Relaxed point defects in Ag2MgGeSe4 (Pc)

Each is one defect in a periodic cell, named by the atoms that it adds and removes. Nearby atoms may have rearranged, and its site needn't be the most stable one. Unless it was free, the lattice is the bulk crystal's, which may come from another functional.

One Se vacancy (Ag12Ge6Mg6Se23, charge +2), relaxed in r2SCAN+rVV10:
47
Lattice="-6.8618 7.1258 0.0088 -6.9025 0 -8.3183 -6.8212 -7.1258 8.336" pbc="T T T"
Mg -10.448 2.303 -6.215
Ag -13.723 4.943 -6.125
Ag -10.572 -1.136 -4.536
Ag -10.264 6.304 -4.325
Se -9.379 1.196 -4.164
Ge -7.001 1.252 -4.179
Se -6.038 -0.908 -4.068
Ge -13.828 1.192 -4.138
Ag -10.569 2.819 -2.582
Mg -13.975 -2.469 -2.22
Mg -6.81 -2.401 -2.165
Se -9.397 -2.012 -2.231
Se -13.013 2.231 -2.152
Se -6.445 2.427 -2.206
Mg -6.929 4.929 -2.166
Se -9.493 5.031 -2.054
Ag -3.905 2.355 -1.769
Ag -17.055 2.628 -1.839
Ge -10.602 -2.354 -0.265
Se -12.714 -1.42 -0.258
Ge -3.493 -1.232 -0.059
Se -5.866 5.832 -0.065
Ag -13.782 -5.999 0.006
Se -5.847 -1.409 -0.037
Ge -17.242 -1.252 -0.04
Ag -6.196 1.147 0.024
Se -16.394 0.989 0.114
Ag -13.78 1.013 0.088
Se -2.696 1.005 0.07
Ag -13.929 -2.408 1.823
Se -9.395 4.732 1.802
Se -9.675 -2.411 1.869
Se -16.51 -2.35 1.941
Ag -7.113 -2.437 2.015
Mg -10.363 -4.941 2.23
Se -12.944 -4.812 2.233
Se -12.946 2.27 2.216
Se -6.147 2.38 2.282
Mg -10.531 2.717 2.714
Se -13.127 -1.039 4.009
Ag -10.533 -1.099 4.076
Se -6.252 -1.079 4.086
Ge -13.764 1.225 4.201
Se -9.23 -5.574 4.4
Se -9.324 1.224 4.353
Se -5.974 -4.808 6.097
Se -9.623 -2.335 6.308

One Se vacancy (Ag12Ge6Mg6Se23, charge -2), relaxed in r2SCAN+rVV10:
47
Lattice="-6.8618 7.1258 0.0088 -6.9025 0 -8.3183 -6.8212 -7.1258 8.336" pbc="T T T"
Ag -13.817 4.761 -6.251
Mg -10.338 2.295 -6.227
Ag -10.272 -0.858 -4.368
Ge -6.583 1.355 -4.326
Se -9.094 1.469 -4.225
Se -6.187 -1.07 -4.135
Se -12.931 -0.93 -4.075
Ge -13.789 1.287 -4.129
Ag -10.439 6.319 -4.143
Ag -10.443 2.446 -2.162
Mg -6.743 4.49 -2.2
Mg -13.83 -2.331 -2.107
Mg -6.998 -2.308 -2.121
Se -9.592 -2.194 -2.121
Se -13.095 2.33 -2.114
Se -9.373 4.897 -2.057
Se -6.284 2.02 -1.967
Ag -17.202 2.385 -1.917
Ge -3.404 -1.276 -0.087
Ge -10.409 -1.219 -0.113
Se -5.917 5.795 -0.137
Se -5.754 -1.566 -0.021
Se -12.784 -1.313 -0.027
Ge -17.267 -1.074 0.007
Se -9.627 1.021 -0.008
Se -2.761 1.023 -0.023
Ag -7.031 0.716 0.243
Ag -14.103 1.049 0.164
Se -16.747 1.188 0.36
Se -9.46 -2.597 1.567
Se -9.531 4.723 1.893
Se -16.593 -2.291 1.967
Mg -10.473 2.296 2.053
Ag -14.134 -1.82 2.204
Se -6.036 2.249 2.195
Se -12.997 2.276 2.221
Ag -6.932 -2.339 2.29
Mg -11.114 -4.243 2.816
Ag -10.011 -1.09 3.744
Se -12.363 -2.259 3.945
Se -9.392 -5.528 4.143
Ge -13.835 0.915 4.156
Se -9.27 1.351 4.164
Se -6.048 -4.677 5.947
Ag -10.554 -4.57 6.292
Se -9.475 -2.137 6.402
Ag -7.088 -6.23 7.688

One Se vacancy (Ag12Ge6Mg6Se23, charge +1, atomic moments summing to 0.7 μB), relaxed in r2SCAN+rVV10:
47
Lattice="-6.8618 7.1258 0.0088 -6.9025 0 -8.3183 -6.8212 -7.1258 8.336" pbc="T T T"
Mg -10.426 2.28 -6.229
Ag -13.717 4.94 -6.132
Ag -10.516 -1.213 -4.411
Ag -10.272 6.259 -4.31
Ge -13.799 1.181 -4.162
Se -9.371 1.191 -4.18
Ge -6.994 1.256 -4.187
Se -6.039 -0.908 -4.066
Ag -10.569 2.826 -2.616
Mg -13.946 -2.397 -2.15
Mg -6.901 -2.382 -2.179
Se -13.016 2.273 -2.189
Se -6.437 2.427 -2.204
Mg -6.895 4.938 -2.172
Se -9.409 -1.976 -2.119
Ag -17.084 2.535 -1.99
Se -9.462 5.013 -2.037
Ag -3.887 2.369 -1.798
Ge -10.755 -2.635 -0.224
Se -12.707 -1.286 -0.246
Se -5.838 -1.435 -0.053
Ge -3.488 -1.239 -0.058
Se -5.846 5.834 -0.064
Ag -13.765 -5.992 0.02
Ge -17.213 -1.254 -0.012
Se -2.685 1.002 0.045
Ag -6.173 1.123 0.015
Se -16.416 0.987 0.1
Ag -13.817 1.092 0.074
Ag -13.923 -2.397 1.751
Se -9.395 4.758 1.823
Se -9.685 -2.356 1.908
Se -16.504 -2.38 1.963
Ag -7.136 -2.431 2.014
Se -12.925 -4.795 2.24
Mg -10.321 -4.849 2.202
Se -12.939 2.288 2.236
Se -6.112 2.378 2.26
Mg -10.553 2.792 2.812
Se -13.155 -1.026 3.997
Ag -10.566 -1.136 4.099
Se -6.217 -1.082 4.088
Ge -13.791 1.241 4.205
Se -9.285 1.173 4.246
Se -9.265 -5.61 4.369
Se -6.008 -4.791 6.094
Se -9.607 -2.325 6.325

One Mg vacancy (Ag12Ge6Mg5Se24, charge -2), relaxed in r2SCAN+rVV10:
47
Lattice="-6.8618 7.1258 0.0088 -6.9025 0 -8.3183 -6.8212 -7.1258 8.336" pbc="T T T"
Mg -10.387 2.304 -6.305
Ag -13.846 4.841 -6.264
Ag -10.426 -1.068 -4.219
Se -9.325 1.337 -4.194
Ge -6.933 1.295 -4.212
Ag -10.36 6.298 -4.228
Se -6.162 -0.98 -4.129
Ge -13.824 1.231 -4.135
Se -6.19 2.328 -2.179
Mg -6.898 4.81 -2.184
Mg -13.814 -2.345 -2.097
Mg -6.986 -2.309 -2.125
Se -13.104 2.326 -2.146
Ag -10.485 2.428 -2.085
Se -9.563 -2.272 -1.995
Se -9.511 4.89 -2.036
Ag -17.221 2.296 -1.902
Se -12.762 -1.224 -0.068
Ge -3.474 -1.243 -0.06
Se -2.718 1.012 -0.055
Se -5.844 5.813 -0.113
Se -5.845 -1.384 -0.029
Ge -10.378 -1.264 0.019
Ge -17.18 -1.175 -0.036
Se -9.587 1.006 -0.02
Ag -6.954 1.029 0.048
Ag -13.776 -5.963 0.233
Ag -14.046 1.105 0.178
Se -16.627 1.057 0.291
Se -9.751 -2.613 1.812
Se -16.475 -2.372 1.936
Se -9.561 4.752 1.905
Ag -13.849 -2.517 2.016
Ag -7.207 -2.377 2.057
Mg -10.338 2.277 2.055
Se -6.078 2.309 2.234
Se -12.683 -4.833 2.327
Se -12.871 2.345 2.281
Se -9.227 -5.601 3.833
Ag -10.29 -1.166 3.94
Se -12.986 -0.99 4.106
Se -6.162 -1.021 4.129
Ge -13.814 1.255 4.208
Se -9.292 1.305 4.178
Ag -10.348 -4.868 6.041
Se -6.119 -4.806 6.181
Se -9.495 -2.297 6.329

One Mg vacancy (Ag12Ge6Mg5Se24, charge -1, atomic moments summing to 0.7 μB), relaxed in r2SCAN+rVV10:
47
Lattice="-6.8618 7.1258 0.0088 -6.9025 0 -8.3183 -6.8212 -7.1258 8.336" pbc="T T T"
Mg -10.404 2.293 -6.288
Ag -13.839 4.829 -6.243
Ag -10.414 -1.061 -4.219
Se -9.309 1.342 -4.187
Ge -6.921 1.295 -4.216
Ag -10.351 6.323 -4.182
Se -6.145 -0.973 -4.134
Ge -13.823 1.222 -4.126
Se -6.177 2.331 -2.184
Mg -6.907 4.804 -2.174
Mg -13.817 -2.353 -2.121
Mg -6.981 -2.299 -2.127
Se -13.112 2.329 -2.142
Ag -10.495 2.43 -2.083
Se -9.564 -2.276 -1.982
Ag -17.271 2.331 -1.954
Se -9.514 4.889 -2.029
Se -12.763 -1.239 -0.083
Ge -3.478 -1.243 -0.052
Se -2.728 1.021 -0.06
Se -5.859 5.83 -0.095
Se -5.845 -1.385 -0.026
Ge -17.21 -1.22 0.005
Ge -10.377 -1.249 0.021
Se -9.583 1.011 -0.022
Ag -6.951 1.024 0.042
Se -16.562 1.038 0.203
Ag -13.977 1.121 0.2
Ag -13.806 -5.963 0.261
Se -9.751 -2.592 1.824
Se -9.554 4.761 1.913
Ag -13.85 -2.519 1.982
Se -16.471 -2.361 1.982
Ag -7.207 -2.361 2.064
Mg -10.316 2.286 2.059
Se -6.095 2.304 2.236
Se -12.664 -4.828 2.308
Se -12.862 2.358 2.274
Se -9.232 -5.588 3.803
Ag -10.314 -1.17 3.953
Se -13.002 -1.016 4.091
Se -6.15 -1.026 4.126
Ge -13.799 1.238 4.18
Se -9.3 1.272 4.193
Ag -10.34 -4.87 6.02
Se -6.168 -4.83 6.179
Se -9.512 -2.298 6.332

One Ge vacancy (Ag12Ge5Mg6Se24, charge -4), relaxed in r2SCAN+rVV10:
47
Lattice="-6.8618 7.1258 0.0088 -6.9025 0 -8.3183 -6.8212 -7.1258 8.336" pbc="T T T"
Mg -10.468 2.2 -6.17
Ag -13.676 4.678 -6.02
Se -9.099 1.5 -4.28
Ag -10.407 -0.677 -4.234
Ag -10.644 5.907 -4.18
Se -6.312 -0.862 -4.131
Ge -13.838 1.21 -4.149
Ag -10.582 2.336 -2.432
Mg -6.815 -2.303 -2.269
Se -6.189 2.344 -2.335
Mg -13.806 -2.355 -2.061
Se -13.157 2.291 -2.132
Ag -17.318 2.464 -2.09
Se -9.488 -2.223 -2.022
Mg -6.87 4.667 -2.029
Se -9.495 4.799 -1.932
Ag -6.96 1.173 -0.238
Se -5.819 -1.321 -0.099
Ge -10.318 -1.219 -0.057
Se -9.635 1.048 -0.11
Ge -17.252 -1.255 0.017
Se -12.692 -1.296 -0.045
Ge -3.439 -1.243 -0.016
Se -16.459 1.008 -0.009
Se -2.651 0.999 0.029
Se -5.88 5.881 -0.004
Ag -13.865 1.057 0.156
Ag -13.699 -5.823 0.266
Se -16.445 -2.414 1.915
Se -9.543 -2.349 1.907
Mg -10.466 -4.8 2.022
Ag -13.811 -2.622 1.956
Ag -6.936 -2.325 2.028
Mg -10.297 2.329 1.991
Se -9.545 4.778 1.976
Se -6.175 2.135 2.117
Se -12.878 2.299 2.26
Se -12.853 -4.9 2.457
Se -9.326 -5.816 4.142
Se -13.127 -1.07 4.139
Ag -10.517 -1.116 4.113
Se -9.327 1.272 4.114
Se -6.139 -1.048 4.206
Ge -13.838 1.2 4.182
Se -6.183 -4.823 6.157
Se -9.47 -2.245 6.35
Ag -10.513 -4.726 6.384

One Ge vacancy (Ag12Ge5Mg6Se24, charge -2, atomic moments summing to 1.4 μB), relaxed in r2SCAN+rVV10:
47
Lattice="-6.8618 7.1258 0.0088 -6.9025 0 -8.3183 -6.8212 -7.1258 8.336" pbc="T T T"
Mg -10.384 2.146 -6.066
Ag -13.866 4.83 -6.083
Se -6.12 -0.805 -4.227
Se -8.852 1.427 -4.228
Ag -10.468 -0.532 -4.096
Ge -13.866 1.264 -4.147
Ag -10.436 5.966 -4.14
Ag -10.605 2.105 -2.56
Mg -6.892 -2.139 -2.276
Se -6.221 2.312 -2.221
Se -13.153 2.411 -2.18
Mg -13.82 -2.349 -2.09
Ag -17.302 2.446 -2.078
Mg -6.976 4.685 -2.129
Se -9.519 -2.22 -2.025
Se -9.583 4.695 -1.913
Se -5.858 -1.293 -0.078
Se -9.655 1.05 -0.103
Se -5.892 5.773 -0.058
Ge -17.25 -1.305 0.006
Se -12.706 -1.309 -0.046
Ge -3.479 -1.253 -0.016
Ge -10.324 -1.225 -0.037
Se -16.443 0.949 -0.03
Se -2.702 0.992 0.027
Ag -6.98 1.189 -0.03
Ag -13.82 1.085 0.072
Ag -13.762 -6.003 0.215
Ag -13.828 -2.591 1.946
Se -16.459 -2.444 1.942
Se -9.578 -2.373 1.919
Mg -10.389 -4.863 2.012
Se -2.769 -2.297 2.013
Mg -10.325 2.348 1.997
Ag -6.972 -2.32 2.052
Se -12.911 2.312 2.247
Se -6.115 2.311 2.212
Se -12.843 -4.918 2.343
Se -9.268 -5.82 4.137
Se -13.082 -1.061 4.124
Ag -10.463 -1.119 4.144
Se -9.335 1.289 4.108
Se -6.148 -0.985 4.195
Ge -13.779 1.207 4.184
Se -6.165 -4.822 6.163
Ag -10.504 -4.804 6.276
Se -9.497 -2.324 6.352

One Ge vacancy (Ag12Ge5Mg6Se24, charge -3, atomic moments summing to 0.7 μB), relaxed in r2SCAN+rVV10:
47
Lattice="-6.8618 7.1258 0.0088 -6.9025 0 -8.3183 -6.8212 -7.1258 8.336" pbc="T T T"
Mg -10.424 2.183 -6.106
Ag -13.817 4.882 -6.089
Se -8.978 1.493 -4.239
Ag -10.466 5.955 -4.177
Se -6.145 -0.867 -4.114
Ag -10.452 -0.577 -4.147
Ge -13.866 1.25 -4.133
Ag -10.636 2.179 -2.49
Mg -6.852 -2.226 -2.221
Se -6.165 2.275 -2.162
Mg -6.934 4.638 -2.154
Mg -13.809 -2.362 -2.094
Se -13.184 2.346 -2.132
Ag -17.328 2.464 -2.094
Se -9.5 -2.217 -2.031
Se -9.541 4.722 -1.905
Se -12.697 -1.249 -0.096
Ge -10.321 -1.211 -0.059
Se -9.627 1.054 -0.102
Se -5.908 5.828 -0.087
Ge -17.264 -1.286 -0.006
Se -5.822 -1.319 -0.047
Ge -3.44 -1.238 -0.009
Se -16.47 0.974 -0.038
Se -2.684 1.011 0.025
Ag -6.961 1.147 -0.007
Ag -13.874 1.105 0.157
Ag -13.734 -5.895 0.318
Ag -13.801 -2.714 1.769
Se -16.436 -2.435 1.896
Se -9.57 -2.358 1.896
Mg -10.463 -4.813 1.973
Mg -10.291 2.348 1.996
Se -9.593 4.823 2.024
Ag -6.974 -2.347 2.058
Se -6.147 2.323 2.228
Se -12.871 2.308 2.274
Se -12.841 -4.931 2.492
Se -13.134 -1.105 4.047
Se -9.277 -5.826 4.084
Ag -10.518 -1.127 4.112
Se -9.343 1.273 4.113
Se -6.151 -1 4.188
Ge -13.788 1.177 4.183
Ag -10.446 -4.783 6.235
Se -6.192 -4.847 6.179
Se -9.489 -2.282 6.329

One Ge vacancy (Ag12Ge5Mg6Se24, charge -1, atomic moments summing to 2.1 μB), relaxed in r2SCAN+rVV10:
47
Lattice="-6.8618 7.1258 0.0088 -6.9025 0 -8.3183 -6.8212 -7.1258 8.336" pbc="T T T"
Mg -10.325 2.07 -6.154
Ag -13.835 4.873 -6.016
Se -6.297 -0.603 -4.199
Se -8.791 1.46 -4.208
Ag -10.578 5.984 -4.186
Ag -10.436 -0.47 -4.094
Ge -13.843 1.268 -4.145
Ag -10.526 2.03 -2.414
Mg -6.881 -2.15 -2.287
Se -13.113 2.402 -2.183
Mg -13.8 -2.347 -2.11
Ag -17.268 2.445 -2.064
Se -6.186 2.352 -2.108
Mg -7.05 4.708 -2.146
Se -9.515 -2.213 -2.028
Se -9.657 4.688 -1.979
Se -5.875 -1.301 -0.075
Se -12.7 -1.364 -0.032
Ge -17.263 -1.329 -0.009
Ge -3.501 -1.291 -0.028
Ge -10.315 -1.249 -0.02
Se -16.44 0.914 -0.03
Se -2.663 0.932 -0.037
Ag -13.805 1.036 0.043
Se -9.625 1.022 -0.03
Se -5.91 5.707 -0.048
Ag -13.691 -6.051 0.074
Ag -6.954 1.187 0.056
Se -9.584 -2.401 1.933
Mg -10.406 -4.881 1.99
Se -16.524 -2.469 1.958
Ag -13.893 -2.455 2.038
Mg -10.345 2.346 2.046
Se -9.614 4.83 2.017
Ag -6.984 -2.317 2.07
Se -12.908 -4.841 2.179
Se -12.942 2.304 2.213
Se -6.06 2.352 2.25
Se -9.307 -5.844 4.127
Ag -10.439 -1.125 4.14
Ge -13.809 1.214 4.147
Se -9.308 1.274 4.128
Se -13.062 -1.041 4.162
Se -6.092 -0.973 4.184
Se -6.146 -4.815 6.098
Ag -10.472 -4.787 6.272
Se -9.481 -2.334 6.347

One interstitial Se atom (Ag12Ge6Mg6Se25, charge -2), loosely relaxed in r2SCAN+rVV10:
49
Lattice="-6.8618 7.1258 0.0088 -6.9025 0 -8.3183 -6.8212 -7.1258 8.336" pbc="T T T"
Mg -10.265 2.237 -6.286
Ag -13.883 4.774 -6.249
Ge -13.732 1.207 -4.33
Ag -10.405 6.263 -4.254
Ag -10.59 -1.251 -4.192
Se -9.369 1.128 -4.182
Se -6.159 -1.072 -4.139
Ge -6.986 1.154 -4.123
Se -12.921 2.458 -2.463
Ag -17.583 2.04 -2.217
Mg -6.835 4.679 -2.192
Mg -7.028 -2.306 -2.139
Se -6.198 2.209 -2.149
Ag -10.311 2.427 -2.109
Se -9.455 4.888 -2.084
Se -9.575 -2.38 -1.998
Mg -13.698 -2.212 -2.044
Se -12.636 -4.105 -0.797
Ag -13.941 1.498 -0.308
Se -16.451 0.861 -0.177
Ge -17.141 -1.409 -0.071
Ge -3.485 -1.305 -0.104
Ge -10.401 -1.213 -0.093
Se -9.424 0.957 -0.114
Se -2.879 0.982 -0.134
Se -5.8 5.693 -0.088
Se -5.85 -1.495 -0.034
Se -12.749 -0.851 0.018
Ag -6.827 0.923 0.091
Ag -7.264 -3.205 1.426
Mg -10.694 -4.819 1.663
Se -9.688 -2.422 1.848
Ag -13.73 -2.439 1.937
Mg -10.345 2.268 1.861
Se -9.571 4.728 1.87
Se -16.4 -2.414 1.956
Se -12.8 1.818 2.045
Se -5.946 2.326 2.099
Se -13.202 -5.063 2.151
Se -9.265 -5.684 3.705
Se -6.288 -1.077 4.003
Se -9.172 1.402 3.999
Se -12.961 -1.155 4.122
Ag -10.341 -0.974 4.179
Se -5.783 -4.475 4.436
Ge -14.164 0.803 5.175
Ag -10.419 -4.924 5.868
Se -9.41 -2.44 6.288
Ag -7.087 -6.288 7.821

One interstitial Se atom (Ag12Ge6Mg6Se25, charge -1, atomic moments summing to 0.7 μB), relaxed in r2SCAN+rVV10:
49
Lattice="-6.8618 7.1258 0.0088 -6.9025 0 -8.3183 -6.8212 -7.1258 8.336" pbc="T T T"
Mg -10.275 2.248 -6.309
Ag -13.855 4.788 -6.304
Ge -13.739 1.188 -4.274
Ag -10.421 6.195 -4.253
Ag -10.597 -1.198 -4.197
Se -6.173 -1.094 -4.155
Se -9.383 1.168 -4.188
Ge -7.008 1.124 -4.116
Se -12.956 2.376 -2.353
Ag -17.538 2.152 -2.259
Se -6.206 2.193 -2.162
Mg -6.866 4.647 -2.207
Mg -7.005 -2.348 -2.149
Mg -13.731 -2.16 -2.05
Ag -10.345 2.396 -2.082
Se -9.474 4.854 -2.081
Se -9.567 -2.363 -2.02
Se -12.646 -4.075 -0.792
Se -16.521 0.901 -0.176
Se -2.9 0.983 -0.163
Ag -14.025 1.48 -0.162
Se -5.842 -1.493 -0.058
Ge -17.177 -1.393 -0.096
Ge -3.481 -1.317 -0.11
Ge -10.352 -1.222 -0.087
Se -9.364 0.934 -0.129
Se -5.828 5.73 -0.139
Se -12.712 -0.849 0.007
Ag -6.759 0.935 0.125
Ag -7.189 -3.133 1.513
Mg -10.681 -4.839 1.74
Ag -13.703 -2.493 1.821
Mg -10.189 2.302 1.837
Se -16.392 -2.398 1.91
Se -9.662 -2.448 1.854
Se -9.542 4.779 1.884
Se -12.664 1.894 2.084
Se -13.202 -5.082 2.154
Se -5.96 2.333 2.163
Se -9.247 -5.751 3.76
Se -6.291 -1.098 3.984
Se -9.193 1.329 4.008
Se -13.045 -1.172 4.079
Ag -10.414 -1.045 4.104
Se -5.828 -4.498 4.451
Ge -14.156 0.774 5.159
Ag -10.438 -4.873 5.862
Se -9.431 -2.401 6.261
Ag -7.132 -6.212 7.798

One interstitial Ag atom (Ag13Ge6Mg6Se24, charge +1), relaxed in r2SCAN+rVV10:
49
Lattice="-6.8618 7.1258 0.0088 -6.9025 0 -8.3183 -6.8212 -7.1258 8.336" pbc="T T T"
Mg -10.359 2.273 -6.25
Ag -13.895 4.854 -6.267
Se -12.937 2.386 -6.028
Ag -10.459 -1.1 -4.302
Ag -10.403 6.101 -4.27
Se -6.158 -1.003 -4.153
Ge -6.965 1.22 -4.127
Se -9.33 1.277 -4.143
Ge -13.713 1.339 -4.038
Mg -13.862 -2.357 -2.218
Se -6.219 2.348 -2.172
Se -9.532 -2.286 -2.058
Mg -6.937 -2.301 -2.11
Ag -10.37 2.478 -2.084
Mg -6.933 4.816 -2.141
Se -12.982 2.37 -2.049
Se -9.507 4.912 -2.016
Ag -17.414 2.428 -1.934
Se -12.772 -1.4 -0.137
Ge -10.432 -1.336 -0.108
Se -5.849 -1.277 -0.055
Se -5.84 5.804 -0.083
Ge -17.21 -1.282 -0.048
Ge -3.477 -1.241 -0.045
Se -9.635 0.942 0.001
Se -16.423 0.956 -0.009
Se -2.701 0.992 0.017
Ag -13.818 1.001 0.1
Ag -6.938 1.171 0.082
Ag -13.804 -6.064 0.168
Ag -7.04 -2.576 1.904
Se -9.718 -2.499 1.869
Se -16.463 -2.387 1.92
Se -9.578 4.724 1.891
Mg -10.402 -5.024 2.071
Ag -13.886 -2.301 2.06
Mg -10.364 2.302 2.072
Ag -8.279 -0.134 2.183
Se -12.947 -4.784 2.298
Se -12.906 2.217 2.263
Ag -10.325 -0.963 4.118
Se -6.186 -0.971 4.076
Se -9.268 -5.773 4.202
Se -12.951 -1.017 4.152
Ge -13.778 1.196 4.221
Se -9.216 1.461 4.248
Se -6.216 -4.813 6.175
Ag -10.448 -4.759 6.326
Se -9.519 -2.304 6.294

One interstitial Mg atom (Ag12Ge6Mg7Se24, charge +2), loosely relaxed in r2SCAN+rVV10:
49
Lattice="-6.8618 7.1258 0.0088 -6.9025 0 -8.3183 -6.8212 -7.1258 8.336" pbc="T T T"
Mg -10.465 2.111 -6.368
Ag -13.802 4.775 -6.297
Ag -9.706 5.96 -4.708
Ag -10.471 -1.067 -4.265
Se -6.034 -0.928 -4.194
Ge -13.835 1.25 -4.168
Se -9.358 1.314 -4.225
Ge -7.012 1.273 -4.244
Mg -4.382 -0.024 -2.351
Mg -7.067 -2.41 -2.28
Mg -13.876 -2.214 -2.17
Se -6.292 2.238 -2.152
Se -13.077 2.313 -2.19
Mg -6.858 4.818 -2.18
Se -9.611 -2.293 -2.067
Ag -10.488 2.42 -2.124
Se -9.486 4.865 -2.071
Ag -17.374 2.361 -1.92
Se -5.701 -1.362 -0.3
Se -2.761 0.905 -0.164
Ge -17.277 -1.202 -0.144
Ge -10.426 -1.25 -0.113
Se -9.641 0.995 -0.059
Se -5.911 5.902 -0.098
Ag -13.845 -5.923 0.032
Se -12.772 -1.398 -0.04
Ge -3.325 -1.416 0.058
Se -16.4 0.974 0.055
Ag -13.751 1.032 0.103
Ag -7.079 0.819 0.279
Se -16.441 -2.62 1.571
Se -9.613 -2.393 1.806
Ag -7.048 -2.124 1.866
Mg -10.469 -4.821 1.996
Mg -10.453 2.167 2.049
Se -9.513 4.63 2.013
Se -13.031 -4.68 2.215
Se -6.089 2.297 2.194
Se -13.022 2.442 2.217
Ag -13.976 -2.138 2.254
Ag -10.281 -0.905 3.834
Se -6.18 -0.99 4.066
Se -9.355 -5.785 4.155
Se -12.912 -0.86 4.188
Ge -13.774 1.357 4.186
Se -9.284 1.47 4.201
Se -6.209 -4.67 6.128
Ag -10.535 -4.459 6.129
Se -9.562 -2.107 6.15

One interstitial Mg atom (Ag12Ge6Mg7Se24, charge +1, atomic moments summing to 0.7 μB), relaxed in r2SCAN+rVV10:
49
Lattice="-6.8618 7.1258 0.0088 -6.9025 0 -8.3183 -6.8212 -7.1258 8.336" pbc="T T T"
Mg -10.463 2.106 -6.401
Ag -13.776 4.766 -6.268
Ag -9.712 5.907 -4.71
Se -9.335 1.335 -4.25
Ag -10.517 -0.991 -4.192
Se -5.988 -0.911 -4.178
Ge -13.836 1.246 -4.166
Ge -6.989 1.272 -4.245
Mg -7.076 -2.371 -2.265
Mg -4.34 -0.068 -2.266
Mg -13.884 -2.223 -2.154
Se -13.063 2.342 -2.214
Se -6.262 2.264 -2.176
Mg -6.907 4.823 -2.231
Se -9.476 4.881 -2.245
Ag -10.46 2.449 -2.139
Se -9.625 -2.264 -2.038
Ag -17.371 2.397 -1.92
Se -5.735 -1.356 -0.322
Ge -17.304 -1.207 -0.165
Se -2.794 0.929 -0.18
Ge -10.428 -1.219 -0.087
Se -5.942 5.88 -0.118
Ag -13.902 -5.945 0
Se -12.781 -1.363 -0.038
Se -16.423 0.975 0.048
Se -9.681 1.041 -0.024
Ge -3.256 -1.53 0.129
Ag -13.769 1.074 0.064
Ag -7.106 0.83 0.214
Se -16.449 -2.619 1.534
Se -9.603 -2.395 1.808
Ag -7.025 -2.125 1.845
Mg -10.471 -4.814 1.994
Mg -10.413 2.212 2.133
Se -13.028 -4.703 2.184
Ag -13.974 -2.175 2.232
Se -6.09 2.261 2.18
Se -13.005 2.444 2.2
Se -9.455 4.598 2.279
Ag -10.306 -0.949 3.827
Se -9.354 -5.79 4.125
Se -6.202 -1.001 4.078
Se -12.92 -0.849 4.155
Ge -13.789 1.363 4.156
Se -9.286 1.387 4.257
Se -6.212 -4.676 6.11
Se -9.567 -2.104 6.133
Ag -10.475 -4.49 6.158

One interstitial Ge atom (Ag12Ge7Mg6Se24, charge +1, atomic moments summing to 0.6 μB), relaxed in r2SCAN+rVV10:
49
Lattice="-6.8618 7.1258 0.0088 -6.9025 0 -8.3183 -6.8212 -7.1258 8.336" pbc="T T T"
Mg -10.379 2.296 -6.299
Ag -13.978 4.756 -6.221
Se -6.168 -1.059 -4.165
Ag -10.449 -1.044 -4.206
Ge -6.988 1.139 -4.161
Ge -13.803 1.295 -4.17
Se -9.325 1.33 -4.189
Ag -10.411 6.035 -4.246
Se -13.064 2.357 -2.191
Mg -13.794 -2.258 -2.092
Mg -6.983 -2.331 -2.117
Se -6.283 2.249 -2.14
Ag -17.374 2.435 -2.11
Ag -10.465 2.435 -2.104
Se -9.549 -2.265 -1.997
Mg -6.991 4.775 -2.023
Se -9.54 4.873 -1.988
Se -16.385 0.929 -0.168
Ag -13.775 -6.12 -0.081
Se -5.854 -1.349 -0.078
Ge -10.392 -1.228 -0.053
Ge -17.194 -1.288 -0.021
Se -12.746 -1.337 0.02
Ge -3.501 -1.244 -0.026
Se -9.617 1.012 -0.039
Se -2.676 0.99 -0.012
Se -5.826 5.754 0.015
Ag -13.762 1.077 0.058
Ag -7.037 0.946 0.216
Mg -10.26 -4.983 1.887
Se -16.395 -2.385 1.932
Se -9.665 -2.422 1.905
Se -9.639 4.761 1.938
Mg -10.443 2.318 1.98
Ag -7.062 -2.22 2.09
Se -12.905 -4.9 2.214
Ag -13.793 -2.363 2.194
Se -6.04 2.334 2.201
Se -12.994 2.431 2.163
Se -9.31 -5.816 4.092
Ge -13.757 1.288 4.137
Se -9.267 1.445 4.089
Ge -11.508 -3.364 4.168
Ag -10.177 -0.952 4.156
Se -6.162 -0.953 4.177
Se -12.89 -1.083 4.296
Se -6.185 -4.697 6.139
Ag -10.478 -4.878 6.276
Se -9.481 -2.385 6.353

Se in place of one Ag atom (Ag11Ge6Mg6Se25, charge +1), loosely relaxed in r2SCAN+rVV10:
48
Lattice="-6.8618 7.1258 0.0088 -6.9025 0 -8.3183 -6.8212 -7.1258 8.336" pbc="T T T"
Ag -13.952 4.823 -6.312
Mg -10.339 2.161 -6.213
Ag -10.356 6.068 -4.416
Ag -10.272 -0.806 -4.303
Ge -6.889 1.242 -4.254
Se -6.133 -1.012 -4.229
Ge -13.817 1.22 -4.233
Se -9.196 1.538 -4.024
Se -6.081 2.328 -2.281
Mg -13.781 -2.345 -2.165
Mg -7.01 4.696 -2.198
Se -9.558 -2.26 -2.081
Mg -6.996 -2.101 -2.116
Ag -17.284 2.379 -2.088
Se -13.361 2.391 -2.081
Se -9.718 4.818 -2.039
Se -11.013 2.619 -1.446
Se -5.868 5.707 -0.151
Se -12.696 -1.366 -0.08
Ge -17.228 -1.318 -0.089
Ge -10.349 -1.335 -0.069
Se -5.917 -1.277 0.018
Ge -3.558 -1.229 0.003
Se -16.478 0.939 -0.026
Se -9.501 0.925 0.014
Se -2.656 0.946 -0.004
Ag -6.852 1.194 -0.022
Ag -13.737 -6.125 0.066
Ag -13.9 0.916 0.261
Se -16.466 -2.478 1.838
Se -9.571 -2.41 1.898
Se -9.636 4.746 1.935
Mg -10.31 -4.897 2.043
Ag -13.89 -2.348 2.048
Mg -10.382 2.283 2.025
Se -12.868 -4.796 2.161
Ag -6.989 -2.335 2.182
Se -6.027 2.368 2.232
Se -12.94 2.31 2.251
Ag -10.408 -1.095 4.055
Se -9.274 1.293 4.112
Se -9.261 -5.824 4.179
Se -13.025 -1.04 4.155
Se -6.006 -0.952 4.187
Ge -13.757 1.211 4.192
Se -6.135 -4.813 6.137
Ag -10.312 -4.717 6.324
Se -9.449 -2.267 6.258
